Relaxed surfaces of Si3O6S (P21)

Miller indices refer to the conventional cell with roughly a = 11.2 Å, b = 5.0 Å, c = 11.2 Å, beta = 102.9°. A slab's termination, or an adsorbate's site, needn't be the most stable one. Unless it was free, the lattice is the bulk crystal's, which may come from another functional.

A (10-1) slab (48 O, 8 S and 24 Si atoms), relaxed in r2SCAN with the first 39 atoms held:
80
Lattice="5.0486 0 0 0 14.0673 0 0 0 30.5534" pbc="T T F"
Si 3.535 13.915 11.208
O 3.581 3.841 11.337
O 3.646 10.383 11.309
O 3.904 1.285 11.806
O 3.695 12.81 12.369
Si 3.928 2.748 12.47
S 2.03 7.745 12.642
Si 3.909 11.234 12.649
S 0.973 6.053 12.666
O 0.356 3.032 13.045
O 0.361 10.973 13.16
O 2.885 2.838 13.689
O 2.881 10.779 13.803
Si 1.384 2.578 14.199
S 4.554 6.066 14.206
S 3.497 7.759 14.182
Si 1.404 11.063 14.379
O 1.171 1.002 14.479
O 1.38 12.527 15.042
O 1.122 3.429 15.539
O 1.056 9.971 15.511
Si 1.011 13.964 15.64
O 4.532 13.968 16.158
O 2.013 0.233 16.864
Si 1.484 3.896 17.036
O 1.398 5.508 17.097
Si 1.241 9.697 17.091
O 1.011 8.122 17.324
O 2.979 3.415 17.408
Si 3.509 14.009 17.41
O 2.726 10.129 17.553
O 0.201 10.589 17.947
O 0.455 3.235 18.091
Si 0.984 6.708 18.089
O 3.535 12.595 18.175
O 3.922 1.142 18.402
Si 3.765 11.02 18.409
Si 4.009 2.754 18.463
O 4.537 6.417 18.635
O 0.981 3.237 6.882
O 1.18 9.758 7.124
O 4.443 7.631 7.708
Si 0.761 8.403 7.94
Si 1.221 2.682 8.28
O 1.917 7.385 8.299
Si 1.504 10.755 8.409
O 1.088 0.974 8.475
O 1.173 12.281 8.534
Si 3.408 6.975 8.838
O 3.007 10.362 8.849
O 2.693 2.94 9.015
O 3.616 5.475 9.246
O 0.462 9.636 9.343
Si 0.976 13.767 9.379
O 0.221 3.304 9.482
Si 3.79 3.848 9.7
Si 3.912 9.613 9.96
O 4.562 13.514 10.022
O 3.659 8.037 10.074
O 2.045 13.745 10.607
O 2.009 6.72 19.339
Si 3.532 6.75 19.869
O 3.644 3.197 19.967
O 3.614 10.748 19.983
O 3.831 8.185 20.503
O 3.718 5.627 21.016
Si 3.951 9.662 21.137
Si 3.912 4.059 21.299
O 0.425 9.804 21.64
S 2.47 0.094 21.829
O 0.386 3.803 21.794
S 0.966 12.688 22.045
O 2.909 9.932 22.325
O 2.874 3.582 22.44
Si 1.43 10.383 22.788
Si 1.394 3.133 22.852
S 3.635 0.417 23.458
S 4.842 12.831 23.75
O 1.02 2.306 24.058
O 1.042 10.573 24.247
